Relaxed structures: Pnma LaGaO3(100) on Pnma LaFeO3(100)

1 cell of LaGaO3(100) on 1 of LaFeO3(100), with [001] along [001]; the film is strained by +0.6% and +0.4% in the plane and −0.3% along its normal. The learned potential PET-MAD placed the film on the substrate, for up to three pairs of terminations. DFT then relaxed up to 6 Å on each side of the interface, with the rest of the substrate held and the rest of the film rigid, and the same atoms of each slab alone.

The interface (14 Fe, 14 Ga, 28 La and 84 O atoms), relaxed in r2SCAN+rVV10:
140
Lattice="5.5332 0 0 0 7.8196 0 0 0 51.2" pbc="T T F"
O 3.807 0.089 6.805
O 3.803 3.819 6.805
La 2.934 5.866 7.635
O 0.402 1.957 7.676
Fe 5.383 0.086 7.85
Fe 5.381 3.827 7.849
O 5.338 5.861 7.842
La 2.817 1.957 7.858
O 1.54 4.141 8.875
O 1.538 7.588 8.872
O 4.352 0.262 9.444
O 4.351 3.643 9.442
La 0.08 5.864 10.325
Fe 2.748 0.021 10.505
O 2.384 1.955 10.468
Fe 2.749 3.89 10.506
O 3.104 5.865 10.493
La 5.513 1.955 10.709
O 1.223 4.206 11.729
O 1.223 7.522 11.729
O 3.972 0.311 12.069
O 3.972 3.599 12.069
La 2.731 5.865 13.107
O 0.413 1.955 13.195
Fe 0 0 13.273
Fe 0 3.91 13.273
La 2.802 1.955 13.439
O 5.12 5.865 13.351
O 1.561 4.221 14.477
O 1.561 7.508 14.477
O 4.328 0.311 14.841
O 4.328 3.599 14.841
La 0.035 5.865 15.879
Fe 2.767 0 16.045
O 2.353 1.955 15.967
Fe 2.767 3.91 16.045
O 3.18 5.865 16.123
La 5.498 1.955 16.211
O 1.206 4.221 17.248
O 1.206 7.508 17.248
O 3.972 0.311 17.613
O 3.972 3.599 17.613
O 0.413 1.955 18.739
La 2.731 5.865 18.651
Fe 0 0 18.817
Fe 0 3.91 18.817
O 5.12 5.865 18.895
La 2.802 1.955 18.983
O 1.561 4.221 20.02
O 1.561 7.508 20.02
O 4.328 0.315 20.359
O 4.328 3.595 20.359
La 0.045 5.865 21.422
O 2.367 1.955 21.504
Fe 2.782 3.918 21.566
O 3.193 5.865 21.636
Fe 2.783 7.812 21.566
La 5.514 1.955 21.709
O 1.239 4.216 22.775
O 1.24 7.514 22.776
O 4.01 0.312 23.09
O 4.01 3.599 23.091
La 2.752 5.865 24.2
O 0.411 1.955 24.259
Fe 0.008 3.915 24.301
Fe 0.009 7.815 24.301
La 2.808 1.955 24.446
O 5.149 5.865 24.362
O 1.559 4.206 25.537
O 1.559 7.524 25.537
O 4.287 0.299 25.832
O 4.287 3.611 25.832
La 0.04 5.865 26.934
O 2.384 1.955 27.004
Ga 2.78 3.912 27.049
Ga 2.78 7.819 27.049
O 3.171 5.865 27.09
La 5.514 1.956 27.154
O 1.254 4.197 28.258
O 1.254 7.533 28.259
O 4.024 0.288 28.548
O 4.024 3.623 28.547
O 0.388 1.956 29.72
La 2.754 5.865 29.658
Ga 0.012 0.001 29.766
Ga 0.012 3.91 29.766
O 5.17 5.865 29.798
La 2.803 1.955 29.876
O 1.536 4.195 30.982
O 1.536 7.536 30.982
O 4.302 0.28 31.273
O 4.301 3.631 31.272
O 2.404 1.955 32.444
La 0.032 5.865 32.376
Ga 2.775 0.001 32.493
Ga 2.776 3.91 32.492
O 3.148 5.866 32.542
La 5.519 1.956 32.61
O 1.239 4.18 33.705
O 1.236 7.552 33.705
O 4.002 0.27 34.019
O 4.005 3.641 34.016
La 2.752 5.865 35.113
Ga 0.009 0.001 35.229
O 0.381 1.956 35.182
Ga 0.009 3.911 35.23
La 2.799 1.956 35.347
O 5.17 5.865 35.278
O 1.547 4.18 36.442
O 1.548 7.551 36.442
O 4.316 0.269 36.756
O 4.313 3.642 36.754
La 0.032 5.865 37.85
O 2.404 1.955 37.918
Ga 2.775 0.001 37.967
Ga 2.776 3.91 37.967
O 3.148 5.866 38.016
La 5.519 1.956 38.084
O 1.239 4.18 39.179
O 1.236 7.552 39.179
O 4.023 0.284 39.498
O 4.026 3.625 39.496
La 2.77 5.866 40.537
Ga 0.003 3.923 40.73
O 5.18 5.865 40.732
Ga 0.003 7.809 40.729
O 0.352 1.956 40.753
La 2.856 1.956 40.878
O 1.603 4.182 41.795
O 1.601 7.545 41.795
O 4.324 0.224 42.352
O 4.322 3.688 42.354
O 2.592 1.952 43.375
Ga 2.636 3.992 43.383
La 0.074 5.868 43.375
Ga 2.634 7.741 43.383
La 0.182 1.957 43.584
O 3.188 5.867 43.554
O 1.057 3.996 44.426
O 1.054 7.734 44.427

The strained slab of Pnma LaGaO3(100) alone (14 Ga, 14 La and 42 O atoms), relaxed in r2SCAN+rVV10:
70
Lattice="5.5332 0 0 0 7.8196 0 0 0 32" pbc="T T F"
O 4.489 0.082 6.82
O 4.489 3.817 6.82
La 5.391 5.86 7.636
O 2.378 1.95 7.699
O 2.951 5.859 7.849
Ga 2.914 0.069 7.854
La 5.488 1.95 7.859
Ga 2.915 3.83 7.854
O 1.224 4.123 8.861
O 1.223 7.596 8.862
O 3.943 0.26 9.449
O 3.943 3.639 9.448
La 2.703 5.859 10.356
Ga 0.009 0.004 10.51
O 0.364 1.95 10.491
Ga 0.009 3.896 10.51
O 5.204 5.86 10.473
La 2.77 1.95 10.696
O 1.54 4.182 11.705
O 1.54 7.537 11.705
O 4.332 0.249 12.083
O 4.332 3.651 12.082
La 0.027 5.86 13.139
O 2.399 1.95 13.207
Ga 2.771 3.905 13.256
O 3.142 5.86 13.305
Ga 2.769 7.815 13.256
La 5.513 1.95 13.373
O 1.233 4.174 14.468
O 1.23 7.546 14.468
O 3.996 0.264 14.783
O 4 3.635 14.78
O 0.375 1.95 15.945
La 2.747 5.86 15.876
Ga 0.003 3.905 15.994
O 5.165 5.859 16.041
Ga 0.004 7.815 15.992
La 2.793 1.95 16.11
O 1.542 4.175 17.205
O 1.543 7.545 17.205
O 4.311 0.264 17.52
O 4.308 3.636 17.517
La 0.027 5.86 18.613
O 2.399 1.95 18.681
Ga 2.771 3.905 18.73
Ga 2.769 7.815 18.73
La 5.513 1.95 18.847
O 3.142 5.86 18.779
O 1.233 4.174 19.942
O 1.23 7.546 19.942
O 4.017 0.279 20.261
O 4.02 3.62 20.26
La 2.765 5.86 21.301
O 0.347 1.95 21.516
Ga 5.531 3.917 21.493
O 5.175 5.859 21.495
Ga 5.53 7.804 21.493
La 2.85 1.95 21.641
O 1.598 4.176 22.558
O 1.596 7.54 22.558
O 4.319 0.218 23.115
O 4.317 3.682 23.118
O 2.587 1.947 24.139
Ga 2.63 3.986 24.146
La 0.069 5.862 24.138
Ga 2.629 7.736 24.146
La 0.177 1.952 24.348
O 3.182 5.861 24.317
O 1.052 3.99 25.19
O 1.048 7.728 25.19

The interface (14 Fe, 14 Ga, 28 La and 84 O atoms), relaxed in r2SCAN+rVV10:
140
Lattice="5.5332 0 0 0 7.8196 0 0 0 51.2" pbc="T T F"
O 3.826 0.021 6.824
O 2.05 3.878 6.766
Fe 0.411 3.865 7.714
O 5.289 5.624 7.714
Fe 5.365 0.057 7.835
O 0.181 1.993 7.759
La 2.92 5.769 7.793
La 2.816 1.887 7.877
O 1.488 7.561 8.711
O 4.061 3.632 9.226
O 1.283 4.092 9.356
O 4.355 0.176 9.47
La 0.024 5.834 10.408
O 2.352 1.876 10.483
O 3.069 5.876 10.539
Fe 2.776 0.005 10.605
La 5.479 2.037 10.627
Fe 2.728 3.854 10.58
O 1.2 7.496 11.732
O 1.254 4.212 11.875
O 3.972 0.311 12.105
O 3.972 3.599 12.105
La 2.731 5.865 13.143
O 0.413 1.955 13.231
Fe 0 0 13.308
Fe 0 3.91 13.308
O 5.12 5.865 13.386
La 2.802 1.955 13.474
O 1.561 4.221 14.512
O 1.561 7.508 14.512
O 4.328 0.311 14.877
O 4.328 3.599 14.877
La 0.035 5.865 15.915
O 2.353 1.955 16.003
Fe 2.767 0 16.08
Fe 2.767 3.91 16.08
La 5.498 1.955 16.246
O 3.18 5.865 16.158
O 1.206 4.221 17.284
O 1.206 7.508 17.284
O 3.972 0.311 17.648
O 3.972 3.599 17.648
La 2.731 5.865 18.686
O 0.413 1.955 18.774
Fe 0 0 18.852
Fe 0 3.91 18.852
O 5.12 5.865 18.93
La 2.802 1.955 19.018
O 1.561 4.221 20.056
O 1.561 7.508 20.056
O 4.327 0.314 20.395
O 4.328 3.596 20.397
O 2.365 1.955 21.539
La 0.043 5.865 21.458
Fe 2.78 3.918 21.602
Fe 2.781 7.812 21.601
La 5.512 1.956 21.745
O 3.191 5.865 21.673
O 1.235 4.215 22.81
O 1.239 7.514 22.814
O 4.009 0.314 23.125
O 4.005 3.598 23.129
La 2.749 5.866 24.236
O 0.408 1.955 24.297
Fe 0.005 3.914 24.338
Fe 0.005 7.815 24.337
O 5.145 5.865 24.398
La 2.804 1.955 24.483
O 1.558 4.206 25.572
O 1.55 7.522 25.578
O 4.278 0.299 25.866
O 4.286 3.611 25.872
O 2.379 1.955 27.041
La 0.036 5.864 26.97
Ga 2.776 3.911 27.086
O 3.167 5.864 27.128
Ga 2.775 7.817 27.086
La 5.509 1.953 27.191
O 1.248 4.195 28.294
O 1.252 7.531 28.299
O 4.022 0.287 28.582
O 4.017 3.621 28.587
La 2.748 5.863 29.695
Ga 0.007 -0.001 29.803
O 0.383 1.954 29.758
Ga 0.006 3.908 29.802
O 5.164 5.863 29.836
La 2.797 1.953 29.913
O 1.531 4.192 31.018
O 1.528 7.532 31.021
O 4.295 0.277 31.309
O 4.297 3.629 31.31
La 0.026 5.863 32.413
O 2.398 1.952 32.481
Ga 2.771 3.908 32.53
Ga 2.769 7.818 32.53
La 5.513 1.953 32.647
O 3.142 5.863 32.579
O 1.233 4.177 33.742
O 1.23 7.549 33.742
O 3.996 0.267 34.056
O 3.999 3.638 34.053
O 0.375 1.953 35.219
La 2.747 5.863 35.15
Ga 0.003 3.908 35.267
O 5.165 5.862 35.315
Ga 0.003 7.817 35.266
La 2.793 1.953 35.384
O 1.541 4.178 36.479
O 1.542 7.548 36.479
O 4.31 0.267 36.793
O 4.307 3.639 36.791
La 0.026 5.863 37.887
O 2.398 1.952 37.955
Ga 2.771 3.908 38.004
Ga 2.769 7.818 38.004
La 5.513 1.953 38.121
O 3.142 5.863 38.053
O 1.233 4.177 39.216
O 1.23 7.549 39.216
O 4.017 0.281 39.535
O 4.02 3.623 39.533
La 2.764 5.863 40.574
O 0.346 1.953 40.79
Ga 5.531 3.92 40.767
O 5.175 5.862 40.769
Ga 5.53 7.807 40.766
La 2.85 1.953 40.915
O 1.597 4.179 41.832
O 1.596 7.543 41.832
O 4.318 0.221 42.389
O 4.316 3.685 42.391
O 2.587 1.95 43.412
Ga 2.63 3.989 43.42
La 0.068 5.865 43.412
Ga 2.628 7.739 43.42
La 0.176 1.954 43.621
O 3.182 5.864 43.591
O 1.051 3.993 44.463
O 1.048 7.731 44.464

The interface (14 Fe, 14 Ga, 28 La and 84 O atoms), relaxed in r2SCAN+rVV10:
140
Lattice="5.5332 0 0 0 7.8196 0 0 0 51.2" pbc="T T F"
O 2.05 3.878 6.739
O 3.826 0.021 6.796
O 0.181 1.993 7.731
Fe 0.411 3.865 7.686
O 5.289 5.624 7.686
Fe 5.365 0.057 7.807
La 2.816 1.887 7.849
La 2.92 5.769 7.765
O 1.488 7.561 8.683
O 4.061 3.632 9.198
O 1.283 4.092 9.328
O 4.355 0.176 9.442
La 0.024 5.834 10.38
O 2.352 1.876 10.455
O 3.069 5.876 10.511
Fe 2.776 0.005 10.577
La 5.479 2.037 10.599
Fe 2.728 3.854 10.552
O 1.2 7.496 11.704
O 1.254 4.212 11.847
O 3.972 0.311 12.077
O 3.972 3.599 12.077
La 2.731 5.865 13.114
O 0.413 1.955 13.203
Fe 0 0 13.28
Fe 0 3.91 13.28
La 2.802 1.955 13.446
O 5.12 5.865 13.358
O 1.561 4.221 14.484
O 1.561 7.508 14.484
O 4.328 0.311 14.849
O 4.328 3.599 14.849
La 0.035 5.865 15.886
O 2.353 1.955 15.974
Fe 2.767 0 16.052
Fe 2.767 3.91 16.052
O 3.18 5.865 16.13
La 5.498 1.955 16.218
O 1.206 4.221 17.256
O 1.206 7.508 17.256
O 3.972 0.311 17.62
O 3.972 3.599 17.62
O 0.413 1.955 18.746
La 2.731 5.865 18.658
Fe 0 0 18.824
Fe 0 3.91 18.824
O 5.12 5.865 18.902
La 2.802 1.955 18.99
O 1.561 4.221 20.028
O 1.561 7.508 20.028
O 4.328 0.314 20.366
O 4.328 3.594 20.367
La 0.045 5.863 21.43
O 2.367 1.954 21.512
Fe 2.782 3.917 21.573
O 3.193 5.864 21.643
Fe 2.782 7.81 21.573
La 5.514 1.954 21.716
O 1.24 4.215 22.783
O 1.24 7.512 22.783
O 4.01 0.309 23.098
O 4.01 3.597 23.098
La 2.753 5.863 24.207
O 0.411 1.953 24.266
Fe 0.009 3.913 24.309
Fe 0.009 7.813 24.309
O 5.149 5.863 24.37
La 2.808 1.953 24.454
O 1.56 4.203 25.545
O 1.559 7.522 25.545
O 4.287 0.297 25.839
O 4.288 3.607 25.839
La 0.042 5.862 26.942
O 2.385 1.952 27.013
Ga 2.782 3.909 27.056
O 3.172 5.862 27.097
Ga 2.782 7.815 27.057
La 5.515 1.952 27.162
O 1.257 4.195 28.267
O 1.257 7.529 28.267
O 4.027 0.284 28.555
O 4.027 3.62 28.555
O 0.39 1.952 29.727
La 2.756 5.862 29.666
Ga 0.014 3.906 29.773
O 5.171 5.862 29.807
Ga 0.014 7.818 29.774
La 2.805 1.952 29.883
O 1.537 4.191 30.99
O 1.538 7.532 30.99
O 4.304 0.276 31.281
O 4.303 3.628 31.279
La 0.034 5.862 32.384
O 2.406 1.952 32.452
Ga 2.779 3.907 32.5
O 3.15 5.862 32.55
Ga 2.777 7.817 32.501
La 5.521 1.953 32.618
O 1.241 4.176 33.713
O 1.238 7.548 33.713
O 4.004 0.267 34.027
O 4.007 3.638 34.024
La 2.755 5.862 35.121
O 0.383 1.952 35.189
Ga 0.011 3.908 35.238
Ga 0.011 7.817 35.237
O 5.172 5.862 35.286
La 2.801 1.953 35.354
O 1.549 4.177 36.45
O 1.55 7.548 36.45
O 4.318 0.266 36.764
O 4.315 3.639 36.761
O 2.406 1.952 37.926
La 0.034 5.862 37.858
Ga 2.779 3.907 37.974
O 3.15 5.862 38.024
Ga 2.777 7.817 37.975
La 5.521 1.953 38.092
O 1.241 4.176 39.187
O 1.238 7.548 39.187
O 4.069 3.619 39.379
O 3.997 0.301 39.539
Ga 0.024 0 40.681
O 0.313 1.947 40.742
Ga 5.514 3.951 40.7
La 2.734 5.783 40.663
La 2.798 1.978 40.819
O 5.153 5.934 40.758
O 1.608 7.638 41.805
O 4.038 3.733 41.892
O 1.296 4.184 42.081
O 4.281 0.236 42.54
La 0.064 5.932 43.405
Ga 2.614 7.778 43.432
La 0.163 2.048 43.468
O 2.542 2.17 43.539
Ga 3.176 3.948 43.536
O 2.966 5.829 43.501
O 1.071 7.796 44.448
O 4.811 3.933 44.492

The strained slab of Pnma LaGaO3(100) alone (14 Ga, 14 La and 42 O atoms), relaxed in r2SCAN+rVV10:
70
Lattice="5.5332 0 0 0 7.8196 0 0 0 32" pbc="T T F"
O 4.552 0.005 6.816
O 0.932 3.9 6.776
La 0.043 1.867 7.78
O 2.59 1.904 7.777
Ga 2.534 3.853 7.791
O 3.006 5.75 7.778
La 5.489 5.764 7.753
Ga 2.989 7.79 7.842
O 1.256 7.588 8.786
O 4.298 3.668 8.94
O 1.586 4.036 9.392
O 3.941 0.148 9.481
O 0.349 1.904 10.469
Ga 0.039 3.863 10.5
La 2.791 5.819 10.471
O 5.26 5.843 10.47
Ga 0.028 7.804 10.517
La 2.791 1.97 10.558
O 1.593 7.545 11.668
O 4.167 3.657 11.859
O 1.391 4.191 11.899
O 4.381 0.227 12.104
La 0.035 5.864 13.13
Ga 2.778 0 13.247
O 2.407 1.954 13.197
Ga 2.78 3.909 13.246
O 3.151 5.864 13.296
La 5.522 1.954 13.363
O 1.242 4.178 14.459
O 1.239 7.55 14.459
O 4.005 0.269 14.773
O 4.008 3.639 14.77
O 0.384 1.954 15.935
La 2.756 5.864 15.867
Ga 0.013 -0.001 15.983
Ga 0.012 3.909 15.984
O 5.174 5.864 16.032
La 2.802 1.955 16.1
O 1.55 4.179 17.195
O 1.551 7.549 17.195
O 4.319 0.268 17.51
O 4.316 3.64 17.507
La 0.035 5.864 18.604
Ga 2.778 0 18.721
O 2.407 1.954 18.672
Ga 2.78 3.909 18.72
La 5.522 1.954 18.837
O 3.151 5.864 18.77
O 1.242 4.178 19.933
O 1.239 7.55 19.933
O 4.07 3.62 20.125
O 3.998 0.303 20.285
Ga 0.025 0.002 21.426
Ga 5.515 3.953 21.446
La 2.735 5.785 21.409
O 0.314 1.949 21.488
O 5.154 5.935 21.504
La 2.799 1.98 21.565
O 4.04 3.735 22.638
O 1.609 7.639 22.551
O 1.297 4.186 22.827
O 4.282 0.238 23.286
La 0.164 2.05 24.214
O 2.967 5.831 24.247
La 0.065 5.934 24.151
Ga 2.616 7.78 24.178
O 2.543 2.172 24.285
Ga 3.177 3.95 24.282
O 4.813 3.935 25.238
O 1.072 7.798 25.194
